Relaxed structures: Pnma Ir2Si(001) on Fd-3m Si(110)

1 cell of Ir2Si(001) on 1 of Si(110), with [010] along [1-10]; the film is strained by +3.2% and −3.4% in the plane and +0.6% along its normal. The learned potential PET-MAD placed the film on the substrate, for up to three pairs of terminations. DFT then relaxed up to 6 Å on each side of the interface, with the rest of the substrate held and the rest of the film rigid, and the same atoms of each slab alone.

The interface (2 H, 16 Ir and 32 Si atoms), relaxed in r2SCAN+rVV10:
50
Lattice="3.8403 0 0 0 5.431 0 0 0 51.2" pbc="T T F"
H 0.008 2.223 6.707
H 1.932 4.58 6.707
Si 1.927 0.02 7.923
Si 0.008 1.355 7.924
Si 0.006 2.723 9.823
Si 1.927 4.077 9.822
Si 1.922 0.004 11.737
Si 0.004 1.359 11.736
Si 0 2.716 13.651
Si 1.92 4.073 13.651
Si 1.92 0 15.571
Si 0 1.358 15.571
Si 0 2.716 17.491
Si 1.92 4.073 17.491
Si 1.92 0 19.411
Si 0 1.358 19.411
Si 0 2.716 21.331
Si 1.92 4.073 21.331
Si 1.92 0 23.251
Si 0 1.358 23.251
Si 3.831 2.727 25.174
Si 1.915 4.064 25.155
Si 1.87 0.003 27.044
Si 3.801 1.336 27.062
Si 0.674 2.331 29.049
Si 1.765 4.306 29.071
Ir 3.593 4.038 30.464
Si 3.544 0.888 30.834
Ir 1.647 2.195 31.335
Ir 1.657 5.053 32.221
Si 3.567 3.74 32.944
Ir 3.555 1.343 33.224
Ir 1.641 3.087 34.308
Si 1.641 0.647 34.548
Ir 3.563 4.784 35.3
Ir 3.564 2.079 36.042
Si 1.643 3.358 36.787
Ir 1.642 0.365 37.034
Ir 3.563 4.037 38.139
Si 3.563 1.043 38.38
Ir 1.642 2.32 39.13
Ir 1.643 5.059 39.851
Si 3.563 3.756 40.598
Ir 3.564 1.312 40.885
Ir 1.643 3.107 41.898
Si 1.644 0.655 42.184
Ir 3.563 4.761 42.98
Ir 3.565 2.159 43.75
Si 1.645 3.537 44.313
Ir 1.643 0.513 44.523

The strained slab of Pnma Ir2Si(001) alone (16 Ir and 8 Si atoms), relaxed in r2SCAN+rVV10:
24
Lattice="3.8403 0 0 0 5.431 0 0 0 26.88" pbc="T T F"
Ir 3.545 3.972 6.478
Si 3.545 0.944 6.652
Ir 1.625 2.248 7.242
Ir 1.625 5.065 8.054
Si 3.545 3.755 8.817
Ir 3.545 1.325 9.089
Ir 1.625 3.107 10.148
Si 1.625 0.671 10.409
Ir 3.544 4.793 11.154
Ir 3.545 2.089 11.897
Si 1.625 3.367 12.642
Ir 1.623 0.375 12.89
Ir 3.544 4.046 13.995
Si 3.544 1.052 14.235
Ir 1.623 2.329 14.985
Ir 1.625 5.068 15.706
Si 3.545 3.765 16.454
Ir 3.546 1.321 16.74
Ir 1.625 3.116 17.753
Si 1.626 0.664 18.039
Ir 3.545 4.77 18.835
Ir 3.546 2.168 19.605
Si 1.626 3.546 20.169
Ir 1.624 0.522 20.378
